Relaxed surfaces of La3Sc2Ga3O12 (Ia-3d)

Miller indices refer to the conventional cell with roughly a = 13.0 Å. A slab's termination, or an adsorbate's site, needn't be the most stable one. Unless it was free, the lattice is the bulk crystal's, which may come from another functional.

A (110) slab (24 Ga, 24 La, 96 O and 16 Sc atoms), relaxed in r2SCAN with the first 84 atoms held:
160
Lattice="11.1373 0 0 -3.7124 10.5004 0 0 0 33.8272" pbc="T T F"
O 4.28 0.075 12.367
O -2.424 10.426 12.367
O -1.356 4.394 12.56
O 3.212 6.106 12.56
La 8.353 0 12.964
Ga -0.928 2.625 12.964
La 0.928 5.25 12.964
Ga 2.784 7.875 12.964
O 0.882 2.811 13.369
O 0.974 7.689 13.369
O 6.925 3.815 13.562
O 6.069 6.685 13.562
Ga 4.641 0.656 14.101
O 3.619 2.215 14.142
La 4.641 4.594 14.101
La 8.353 5.906 14.101
O -1.763 8.285 14.142
Ga -2.784 9.844 14.101
O 9.188 1.881 14.335
O 3.806 8.619 14.335
O 6.451 0.914 14.465
O 6.543 9.587 14.465
O 2.356 4.672 15.045
O -0.5 5.829 15.045
Sc 1.856 2.625 15.238
Sc 7.425 2.625 15.238
Sc 0 7.875 15.238
Sc 5.569 7.875 15.238
O 1.356 0.579 15.431
O 0.5 9.922 15.431
O 8.399 4.337 16.011
O 4.595 6.164 16.011
O 5.662 3.369 16.14
O 7.331 7.131 16.14
O 0.094 3.035 16.333
O 1.763 7.465 16.333
La 10.209 0.656 16.374
Ga -0.928 4.594 16.374
Ga 2.784 5.906 16.374
La 2.784 9.844 16.374
O 7.925 1.435 16.914
O 5.068 9.066 16.914
O 2.83 2.439 17.106
O -0.974 8.061 17.106
La 2.784 0 17.511
Ga 4.641 2.625 17.511
La 6.497 5.25 17.511
Ga -2.784 7.875 17.511
O 5.068 0.856 17.916
O -3.212 9.644 17.916
O -0.567 5.175 18.109
O 2.424 5.325 18.109
Ga 8.353 1.969 18.648
La 0.928 3.281 18.648
La 0.928 7.219 18.648
Ga 4.641 8.532 18.648
O 10.163 1.525 18.689
O 2.83 8.975 18.689
O 5.001 3.836 18.882
O 7.992 6.664 18.882
O 7.992 3.761 19.011
O 5.001 6.739 19.011
O 1.763 1.154 19.592
O 0.094 9.347 19.592
Sc 0 0 19.785
Sc 5.569 0 19.785
Sc -1.856 5.25 19.785
Sc 3.712 5.25 19.785
O 7.331 1.154 19.977
O 5.662 9.347 19.977
O 2.424 3.761 20.558
O -0.567 6.739 20.558
O -0.567 3.836 20.687
O 2.424 6.664 20.687
O 4.595 1.525 20.88
Ga 2.784 1.969 20.921
La 6.497 3.281 20.921
La 6.497 7.219 20.921
Ga -0.928 8.532 20.921
O -2.738 8.975 20.88
O 5.001 5.175 21.46
O 7.992 5.325 21.46
O 10.637 0.856 21.653
O 2.356 9.644 21.653
O 0.168 7.787 7.89
O 6.482 2.835 8.092
O 6.388 7.642 8.074
La -0.357 9.803 8.277
La 6.427 5.231 8.611
Ga 7.986 7.821 8.834
Ga 4.905 2.632 8.903
O 4.2 4.271 8.916
O 8.595 6.147 8.912
O 3.154 10.418 9.146
O 9.714 0.061 9.165
La 8.326 1.846 9.416
La 4.569 8.626 9.435
O -1.003 3.697 9.469
Ga 0.951 7.202 9.459
O 4.192 1.181 9.625
O 2.72 6.819 9.551
O -2.288 9.201 9.557
O 1.234 1.546 9.922
Ga 0.614 3.218 9.928
O 0.652 8.997 10.137
O 7.484 4.122 10.502
O 5.427 6.359 10.512
Sc 11.066 0.043 10.606
Sc 9.279 5.238 10.619
Sc 3.601 5.319 10.61
Sc 1.97 10.47 10.745
O -0.102 6.384 10.792
O 1.853 4.117 10.907
O 6.888 1.525 11.449
O 6.153 8.967 11.39
O 9.872 1.445 11.589
O 3.195 9.082 11.637
O 4.66 3.65 11.734
La 2.771 1.904 11.818
Ga 6.499 3.295 11.834
O 8.293 6.806 11.75
Ga 6.456 7.202 11.823
La -0.91 8.52 11.865
Ga -0.909 2.605 22.011
Ga 2.733 7.884 22.033
La 4.623 10.491 21.961
La 0.935 5.222 22.097
O 8.406 2.398 22.474
O 4.561 8.066 22.496
O -0.446 9.137 22.584
O 2.293 1.515 22.654
Ga 4.646 4.588 23.186
Ga 8.398 5.904 23.221
O 5.719 3.078 23.251
O 7.286 7.397 23.264
La 4.512 0.789 23.431
O -0.035 3.387 23.432
La -2.707 9.89 23.352
O 2.836 4.42 23.502
O 1.815 7.107 23.47
O -0.921 6.122 23.693
O 6.999 0.599 24.202
Sc 7.457 2.678 24.22
Sc 5.539 7.8 24.228
Sc -0.145 8.042 24.215
O 5.977 9.877 24.2
Sc 1.95 2.674 24.447
O 8.035 4.584 24.455
O 4.983 5.858 24.493
O -1.753 8.693 24.933
O 3.618 1.996 25.019
Ga 10.02 0.887 25.124
O 0.615 1.197 25.095
O 1.187 9.341 25.096
Ga 2.938 9.559 25.079
La 2.835 5.999 25.321
La -0.925 4.294 25.387
O 8.963 2.225 25.617
O 3.99 8.226 25.584
O 1.281 4.408 25.763

A (110) slab (24 Ga, 24 La, 96 O and 16 Sc atoms), relaxed in r2SCAN with the first 88 atoms held:
160
Lattice="11.1373 0 0 -3.7124 10.5004 0 0 0 33.8272" pbc="T T F"
O 7.518 4.096 12.174
O 5.475 6.404 12.174
Sc 0 0 12.367
Sc 5.569 0 12.367
Sc -1.856 5.25 12.367
Sc 3.712 5.25 12.367
O 1.95 4.096 12.56
O -0.094 6.404 12.56
O 6.858 1.489 13.14
O 6.136 9.012 13.14
O 9.848 1.414 13.27
O 3.145 9.086 13.27
La 2.784 1.969 13.503
Ga 6.497 3.281 13.503
O 4.686 3.725 13.462
O 8.307 6.775 13.462
Ga 6.497 7.219 13.503
La -0.928 8.532 13.503
O 4.28 0.075 14.043
O -2.424 10.426 14.043
O -1.356 4.394 14.236
O 3.212 6.106 14.236
La 8.353 0 14.64
Ga -0.928 2.625 14.64
La 0.928 5.25 14.64
Ga 2.784 7.875 14.64
O 0.882 2.811 15.045
O 0.974 7.689 15.045
O 6.925 3.815 15.238
O 6.069 6.685 15.238
Ga 4.641 0.656 15.777
O 3.619 2.215 15.818
La 4.641 4.594 15.777
La 8.353 5.906 15.777
O -1.763 8.285 15.818
Ga -2.784 9.844 15.777
O 9.188 1.881 16.011
O 3.806 8.619 16.011
O 6.451 0.914 16.14
O 6.543 9.587 16.14
O 2.356 4.672 16.721
O -0.5 5.829 16.721
Sc 1.856 2.625 16.914
Sc 7.425 2.625 16.914
Sc 0 7.875 16.914
Sc 5.569 7.875 16.914
O 1.356 0.579 17.106
O 0.5 9.922 17.106
O 8.399 4.337 17.687
O 4.595 6.164 17.687
O 5.662 3.369 17.816
O 7.331 7.131 17.816
O 0.094 3.035 18.009
O 1.763 7.465 18.009
La 10.209 0.656 18.05
Ga -0.928 4.594 18.05
Ga 2.784 5.906 18.05
La 2.784 9.844 18.05
O 7.925 1.435 18.589
O 5.068 9.066 18.589
O 2.83 2.439 18.782
O -0.974 8.061 18.782
La 2.784 0 19.187
Ga 4.641 2.625 19.187
La 6.497 5.25 19.187
Ga -2.784 7.875 19.187
O 5.068 0.856 19.592
O -3.212 9.644 19.592
O -0.567 5.175 19.785
O 2.424 5.325 19.785
Ga 8.353 1.969 20.324
La 0.928 3.281 20.324
La 0.928 7.219 20.324
Ga 4.641 8.532 20.324
O 10.163 1.525 20.365
O 2.83 8.975 20.365
O 5.001 3.836 20.558
O 7.992 6.664 20.558
O 7.992 3.761 20.687
O 5.001 6.739 20.687
O 1.763 1.154 21.268
O 0.094 9.347 21.268
Sc 0 0 21.46
Sc 5.569 0 21.46
Sc -1.856 5.25 21.46
Sc 3.712 5.25 21.46
O 7.331 1.154 21.653
O 5.662 9.347 21.653
Sc 5.655 7.694 8.037
Sc 1.934 2.365 8.106
O 4.916 6.002 8.099
O 1.212 9.797 8.233
O 7.918 5.08 8.281
O 1.055 0.724 8.453
O -1.88 8.335 8.726
O 4.001 8.54 8.67
O 3.611 1.953 8.753
La -1.206 5.002 8.929
O 9.754 2.397 9.06
La 2.806 5.827 9.088
Ga 2.713 9.773 9.053
O 1.374 3.816 9.287
O 0.654 6.569 9.523
La -0.645 9.984 9.577
Ga -0.261 1.124 9.656
O 6.486 7.711 9.757
O 6.36 2.702 9.947
La 6.501 5.098 10.008
Ga 4.581 2.538 10.231
Ga 8.316 7.888 10.183
O 4.065 4.345 10.506
O 9.854 0.001 10.706
O 8.696 6.156 10.659
O 3.172 10.392 10.686
La 8.3 2.044 11.042
O 0.935 1.605 11.212
Ga 0.883 3.467 11.15
O -0.863 3.949 11.19
O 2.815 6.796 11.221
Ga 0.944 7.166 11.226
La 4.694 8.547 11.279
O 4.119 1.3 11.514
O 0.654 8.961 11.525
O -2.383 9.146 11.485
O 2.51 3.711 22.302
O -0.527 3.896 22.342
O 2.263 6.55 22.313
La 6.55 3.297 22.548
O 4.671 1.546 22.606
Ga 2.8 1.915 22.601
O -0.921 6.856 22.615
O -2.719 9.199 22.638
Ga -0.973 8.717 22.677
La 6.444 7.294 22.785
O 5.028 5.142 23.141
O 7.998 5.251 23.121
O 10.552 0.906 23.169
O 2.208 9.595 23.321
Ga 10.172 2.638 23.644
Ga 2.725 7.788 23.596
La 4.645 10.349 23.819
O 4.504 7.952 23.88
O 8.342 2.461 24.07
La 1.211 4.734 24.25
Ga -2.117 6.374 24.171
O 2.51 1.319 24.304
O -0.482 9.066 24.541
La 4.662 0.576 24.74
Ga 4.569 4.523 24.774
O 7.898 7.647 24.767
La -3.062 10.252 24.898
O -0.024 3.085 25.101
O 1.754 7.203 25.074
O 5.858 3.29 25.157
O -0.802 5.975 25.374
O 6.062 10.33 25.546
O 3.068 4.547 25.594
O 6.772 0.752 25.728
Sc 0.077 7.615 25.721
Sc 7.512 2.444 25.79

A (110) slab (24 Ga, 24 La, 96 O and 16 Sc atoms), relaxed in r2SCAN with the first 94 atoms held:
160
Lattice="11.1373 0 0 -3.7124 10.5004 0 0 0 34.6003" pbc="T T F"
O 0.882 2.811 12.174
O 0.974 7.689 12.174
O 6.925 3.815 12.367
O 6.069 6.685 12.367
Ga 4.641 0.656 12.906
O 3.619 2.215 12.947
La 4.641 4.594 12.906
La 8.353 5.906 12.906
O -1.763 8.285 12.947
Ga -2.784 9.844 12.906
O 9.188 1.881 13.14
O 3.806 8.619 13.14
O 6.451 0.914 13.27
O 6.543 9.587 13.27
O 2.356 4.672 13.85
O -0.5 5.829 13.85
Sc 1.856 2.625 14.043
Sc 7.425 2.625 14.043
Sc 0 7.875 14.043
Sc 5.569 7.875 14.043
O 1.356 0.579 14.236
O 0.5 9.922 14.236
O 8.399 4.337 14.816
O 4.595 6.164 14.816
O 5.662 3.369 14.945
O 7.331 7.131 14.945
O 0.094 3.035 15.138
O 1.763 7.465 15.138
La 10.209 0.656 15.179
Ga -0.928 4.594 15.179
Ga 2.784 5.906 15.179
La 2.784 9.844 15.179
O 7.925 1.435 15.719
O 5.068 9.066 15.719
O 2.83 2.439 15.911
O -0.974 8.061 15.911
La 2.784 0 16.316
Ga 4.641 2.625 16.316
La 6.497 5.25 16.316
Ga -2.784 7.875 16.316
O 5.068 0.856 16.721
O -3.212 9.644 16.721
O -0.567 5.175 16.914
O 2.424 5.325 16.914
O 10.163 1.525 17.494
Ga 8.353 1.969 17.453
La 0.928 3.281 17.453
La 0.928 7.219 17.453
Ga 4.641 8.532 17.453
O 2.83 8.975 17.494
O 5.001 3.836 17.687
O 7.992 6.664 17.687
O 7.992 3.761 17.816
O 5.001 6.739 17.816
O 1.763 1.154 18.397
O 0.094 9.347 18.397
Sc 0 0 18.589
Sc 5.569 0 18.589
Sc -1.856 5.25 18.589
Sc 3.712 5.25 18.589
O 7.331 1.154 18.782
O 5.662 9.347 18.782
O 2.424 3.761 19.363
O -0.567 6.739 19.363
O -0.567 3.836 19.492
O 2.424 6.664 19.492
O 4.595 1.525 19.685
Ga 2.784 1.969 19.726
La 6.497 3.281 19.726
La 6.497 7.219 19.726
Ga -0.928 8.532 19.726
O -2.738 8.975 19.685
O 5.001 5.175 20.265
O 7.992 5.325 20.265
O 10.637 0.856 20.458
O 2.356 9.644 20.458
La 8.353 0 20.863
Ga -0.928 2.625 20.863
La 0.928 5.25 20.863
Ga 2.784 7.875 20.863
O 8.399 2.439 21.268
O 4.595 8.061 21.268
O 2.356 1.435 21.46
O -0.5 9.066 21.46
La 4.641 0.656 22
O 5.662 3.035 22.041
Ga 4.641 4.594 22
Ga 8.353 5.906 22
O 7.331 7.465 22.041
La -2.784 9.844 22
O 0.094 3.369 22.233
O 1.763 7.131 22.233
O 2.83 4.337 22.363
O -0.974 6.164 22.363
O 9.764 0.052 8.005
O 3.23 10.449 8.005
La 8.363 1.871 8.351
O -1.008 3.714 8.362
O 2.864 6.787 8.362
La 4.63 8.63 8.351
Ga 0.797 3.467 8.45
Ga 1.059 7.034 8.45
O 1.19 1.671 8.849
O 0.666 8.829 8.849
O 7.592 3.962 9.353
O 5.401 6.538 9.353
Sc 11.013 0.218 9.528
Sc 1.981 10.283 9.528
Sc 9.25 5.088 9.595
Sc 3.744 5.412 9.595
O 1.99 4.183 9.728
O -0.134 6.318 9.728
O 6.812 1.446 10.261
O 6.181 9.054 10.261
O 9.776 1.496 10.423
O 3.217 9.004 10.423
O 4.675 3.693 10.466
O 8.318 6.807 10.466
Ga 6.488 3.247 10.634
Ga 6.505 7.254 10.634
La 2.688 1.995 10.678
La -0.832 8.506 10.678
O 4.274 0.125 11.112
O -2.418 10.375 11.112
O -1.357 4.392 11.405
O 3.213 6.109 11.405
La 8.353 0 11.821
Ga 10.2 2.64 11.83
La 0.928 5.25 11.845
Ga 2.793 7.861 11.83
O 6.955 0.505 22.937
O 6.038 9.996 22.937
Sc 7.426 2.629 23.246
Sc 1.86 2.689 23.191
Sc -0.004 7.811 23.191
Sc 5.568 7.872 23.246
O 7.91 4.646 23.283
O 5.084 5.854 23.283
O 0.867 0.916 23.994
Ga 10.206 0.928 23.973
O 3.59 1.838 23.95
O -1.734 8.662 23.95
O 0.989 9.584 23.994
Ga 2.788 9.572 23.973
O 9.189 2.292 24.347
O 3.805 8.208 24.347
La -0.846 4.67 24.437
La 2.703 5.831 24.437
O 1.333 3.908 24.681
O 0.523 6.593 24.681
O 6.337 2.88 24.891
O 6.656 7.621 24.891
La 6.497 5.25 25.223
Ga 4.554 2.686 25.354
Ga -2.697 7.815 25.354
La 2.784 0 25.555
O 4.246 4.482 25.687
O 8.748 6.018 25.687
O 4.118 1.401 26.581
O -2.262 9.1 26.581

A (100) slab (24 Ga, 24 La, 96 O and 16 Sc atoms), relaxed in r2SCAN with the first 68 atoms held:
160
Lattice="12.8603 0 0 0 12.8603 0 0 0 28.5003" pbc="T T F"
O 10.901 0.41 11.96
O 1.96 6.02 11.96
O 8.39 6.84 11.96
O 4.47 12.45 11.96
O 0.683 1.96 12.232
O 12.177 4.47 12.232
O 5.747 8.39 12.232
O 7.113 10.901 12.232
Sc 0 0 12.643
Sc 6.43 0 12.643
La 3.215 1.608 12.643
Ga 9.645 1.608 12.643
Ga 3.215 4.823 12.643
La 9.645 4.823 12.643
Sc 0 6.43 12.643
Sc 6.43 6.43 12.643
La 3.215 8.038 12.643
Ga 9.645 8.038 12.643
Ga 3.215 11.253 12.643
La 9.645 11.253 12.643
O 5.747 1.96 13.053
O 7.113 4.47 13.053
O 0.683 8.39 13.053
O 12.177 10.901 13.053
O 8.39 0.41 13.326
O 4.47 6.02 13.326
O 10.901 6.84 13.326
O 1.96 12.45 13.326
O 10.328 2.805 13.898
O 2.532 3.625 13.898
O 8.962 9.235 13.898
O 3.898 10.056 13.898
La 0 3.215 14.25
Ga 6.43 3.215 14.25
Ga 0 9.645 14.25
La 6.43 9.645 14.25
O 12.45 0.683 14.602
O 0.41 5.747 14.602
O 6.84 7.113 14.602
O 6.02 12.177 14.602
O 3.625 1.255 15.175
O 9.235 5.175 15.175
O 2.805 7.685 15.175
O 10.056 11.605 15.175
O 7.685 2.532 15.447
O 5.175 3.898 15.447
O 11.605 8.962 15.447
O 1.255 10.328 15.447
La 1.608 0 15.858
Ga 4.823 0 15.858
La 8.038 0 15.858
Ga 11.253 0 15.858
Sc 3.215 3.215 15.858
Sc 9.645 3.215 15.858
Ga 1.608 6.43 15.858
La 4.823 6.43 15.858
Ga 8.038 6.43 15.858
La 11.253 6.43 15.858
Sc 3.215 9.645 15.858
Sc 9.645 9.645 15.858
O 1.255 2.532 16.268
O 11.605 3.898 16.268
O 5.175 8.962 16.268
O 7.685 10.328 16.268
O 10.056 1.255 16.541
O 2.805 5.175 16.541
O 9.235 7.685 16.541
O 3.625 11.605 16.541
La 0 3.215 7.966
Ga 0 9.645 8.049
O 6.026 6.982 8.25
O 6.835 12.308 8.25
O 0.415 0.941 8.259
O 12.445 5.489 8.259
O 1.356 8.75 8.551
O 11.504 10.541 8.551
O 10.23 7.793 8.786
O 2.63 11.498 8.786
O 9.339 1.325 8.864
O 3.521 5.105 8.864
O 5.043 2.311 9.209
O 7.817 4.119 9.209
La 7.887 6.512 9.347
La 4.973 12.778 9.347
Ga 1.578 0.007 9.42
Ga 8.069 0.039 9.386
Ga 4.792 6.391 9.386
Ga 11.282 6.423 9.42
La 11.239 0.166 9.476
La 1.621 6.265 9.476
Sc 9.575 9.562 9.544
Sc 3.285 9.729 9.544
Sc 3.371 3.167 9.585
Sc 9.489 3.263 9.585
O 11.601 2.663 9.77
O 1.26 3.767 9.77
O 3.499 7.699 10.034
O 7.801 8.972 9.971
O 5.06 10.319 9.971
O 9.362 11.591 10.034
O 2.719 1.244 10.134
O 10.141 5.186 10.134
O 12.531 7.181 10.666
O 0.329 12.109 10.666
O 6.937 0.674 10.754
O 5.923 5.756 10.754
La 6.43 3.215 10.873
Ga 6.43 9.645 10.979
Ga 0 3.215 11.056
La 0 9.645 11.163
O 8.975 2.806 11.435
O 3.885 3.624 11.435
O 10.413 9.25 11.399
O 2.447 10.04 11.399
O 6.011 0.698 17.054
O 6.85 5.732 17.054
O 0.37 7.003 17.11
O 12.49 12.287 17.11
La 6.43 3.215 17.396
Ga 6.43 9.645 17.419
Ga 0 3.215 17.572
La 0 9.645 17.693
O 2.568 9.211 17.823
O 10.292 10.08 17.823
O 3.927 2.791 17.862
O 8.933 3.639 17.862
O 4.441 6.767 18.406
O 8.42 12.523 18.406
O 12.041 1.974 18.653
O 0.819 4.456 18.653
O 6.982 8.415 18.683
O 5.878 10.876 18.683
Sc 6.416 0.006 18.856
Sc 6.444 6.424 18.856
Sc 12.851 0.082 19.023
O 2.096 0.74 19.037
O 10.764 5.69 19.037
Sc 0.009 6.348 19.023
La 9.71 1.658 19.072
La 3.15 4.772 19.072
Ga 3.212 8.015 19.106
La 9.693 8.041 19.121
La 3.168 11.25 19.121
Ga 9.648 11.275 19.106
O 11.965 8.146 19.228
O 0.896 11.144 19.228
O 6.984 1.821 19.349
O 5.876 4.609 19.349
Ga 3.715 1.633 19.413
Ga 9.145 4.797 19.413
O 1.943 6.793 19.676
O 10.917 12.497 19.676
O 4.668 0.089 19.816
O 8.192 6.341 19.816
O 4.182 9.147 20.239
O 8.678 10.144 20.239
Ga 6.43 3.215 20.421
La 6.43 9.645 20.518
O 4.499 2.856 20.639
O 8.361 3.575 20.639

A (211) slab (24 Ga, 24 La, 96 O and 16 Sc atoms), relaxed in r2SCAN with the first 68 atoms held:
160
Lattice="11.1373 0 0 0 18.1872 0 0 0 26.6953" pbc="T T F"
O 9.848 3.644 11.203
O 4.28 5.45 11.203
O 2.356 10.769 11.224
O 7.925 16.511 11.224
O 6.858 3.774 11.278
O 1.289 5.32 11.278
O 4.595 12.545 11.314
O 10.163 14.736 11.314
O 9.188 0.903 11.67
O 3.619 8.191 11.67
La 2.784 3.41 11.758
La 8.353 5.683 11.758
Ga 2.784 12.504 11.758
Ga 8.353 14.777 11.758
O 3.619 1.096 12.004
O 9.188 7.998 12.004
O 8.399 10.962 12.228
O 2.83 16.318 12.228
Sc 1.856 0 12.414
Sc 7.425 0 12.414
Ga 10.209 2.273 12.414
Ga 4.641 6.82 12.414
Sc 1.856 9.094 12.414
Sc 7.425 9.094 12.414
Ga 10.209 11.367 12.414
Ga 4.641 15.914 12.414
O 0.882 1.869 12.6
O 6.451 7.225 12.6
O 5.662 10.189 12.824
O 0.094 17.092 12.824
Ga 6.497 3.41 13.07
Ga 0.928 5.683 13.07
La 6.497 12.504 13.07
La 0.928 14.777 13.07
O 0.094 9.996 13.158
O 5.662 17.284 13.158
O 4.686 3.451 13.514
O 10.255 5.642 13.514
O 6.925 1.676 13.604
O 1.356 7.418 13.604
O 10.57 12.738 13.625
O 2.424 12.867 13.55
O 7.992 14.413 13.55
O 5.001 14.543 13.625
O 1.95 4.354 13.885
O 7.518 4.74 13.885
O 2.83 9.867 14.125
O 8.399 17.414 14.125
O 9.781 2.678 14.183
O 4.213 6.416 14.183
La 4.641 1.137 14.383
La 10.209 7.957 14.383
Ga 4.641 10.23 14.383
Ga 10.209 17.05 14.383
O 2.356 0.193 14.46
O 7.925 8.901 14.46
La 0.928 2.273 15.039
Sc 3.712 4.547 15.039
Sc 9.281 4.547 15.039
La 6.497 6.82 15.039
La 0.928 11.367 15.039
O 5.001 11.965 14.964
Sc 3.712 13.64 15.039
Sc 9.281 13.64 15.039
O 10.57 15.316 14.964
La 6.497 15.914 15.039
O 7.992 11.965 15.114
O 2.424 15.316 15.114
O 1.057 12.629 8.291
Ga 2.85 12.589 8.313
O 6.625 14.652 8.291
Ga 8.419 14.692 8.313
O 3.178 10.833 8.512
O 8.747 16.448 8.512
O 9.421 13.276 8.579
O 3.853 14.004 8.579
O 10.167 1.38 8.982
O 4.599 7.714 8.982
O 6.148 11.664 9.217
O 0.579 15.617 9.217
O 9.857 9.418 9.27
La 0.849 10.506 9.311
La 6.418 16.775 9.311
O 4.288 17.862 9.27
Ga 0.734 1.511 9.524
O 1.345 3.187 9.549
O 6.913 5.906 9.549
Ga 6.303 7.583 9.524
La 8.346 11.351 9.726
Sc 5.602 13.533 9.732
Sc 0.034 13.748 9.732
La 2.777 15.929 9.726
La 8.278 2.123 9.947
O 4.517 2.838 9.86
O 10.086 6.256 9.86
La 2.709 6.971 9.947
Sc 5.534 4.491 10.054
Sc 11.102 4.603 10.054
O 1.348 0.032 10.294
O 6.917 9.061 10.294
La 4.677 10.292 10.334
La 10.245 16.989 10.334
Ga 4.613 1.048 10.416
Ga 10.182 8.045 10.416
O 6.534 0.775 10.57
O 0.965 8.318 10.57
O 10.659 11.843 10.666
O 5.091 15.437 10.666
O 7.391 13.476 10.878
O 1.822 13.805 10.878
O 10.677 0.165 15.563
O 5.108 8.928 15.563
Ga 8.317 10.228 15.747
Ga 2.748 17.053 15.747
O 3.256 2.646 15.784
O 8.825 6.448 15.784
La 8.426 1.202 15.878
La 2.857 7.892 15.878
O 10.159 9.88 15.94
O 4.591 17.401 15.94
O 11.012 4.273 16.107
O 5.444 4.821 16.107
O 10.774 12.973 16.273
O 5.206 14.308 16.273
O 6.067 1.678 16.404
O 8.227 3.476 16.438
O 2.658 5.617 16.438
O 0.499 7.415 16.404
O 2.525 12.722 16.563
O 8.093 14.559 16.563
Ga 6.464 3.522 17.017
Ga 0.895 5.571 17.017
La 6.379 12.526 16.986
La 0.81 14.755 16.986
O 1.697 10.036 17.145
O 7.266 17.245 17.145
O 7.212 10.335 17.177
O 1.644 16.945 17.177
O 1.14 1.711 17.38
O 6.709 7.383 17.38
Ga 3.03 11.209 17.44
Ga 8.598 16.072 17.44
Sc 0.031 0.081 17.548
Sc 5.421 0.184 17.529
Sc 10.989 8.909 17.529
Sc 5.6 9.012 17.548
Ga 2.889 2.267 17.72
Ga 8.457 6.826 17.72
O 9.552 1.207 17.851
O 3.984 7.886 17.851
O 4.675 11.006 18.004
O 10.244 16.274 18.004
O 3.882 0.857 18.304
O 9.45 8.236 18.304
La 9.942 3.741 18.464
La 4.373 5.353 18.464
O 2.91 3.796 18.622
O 8.478 5.297 18.622
O 5.884 3.731 18.667
O 0.315 5.362 18.667
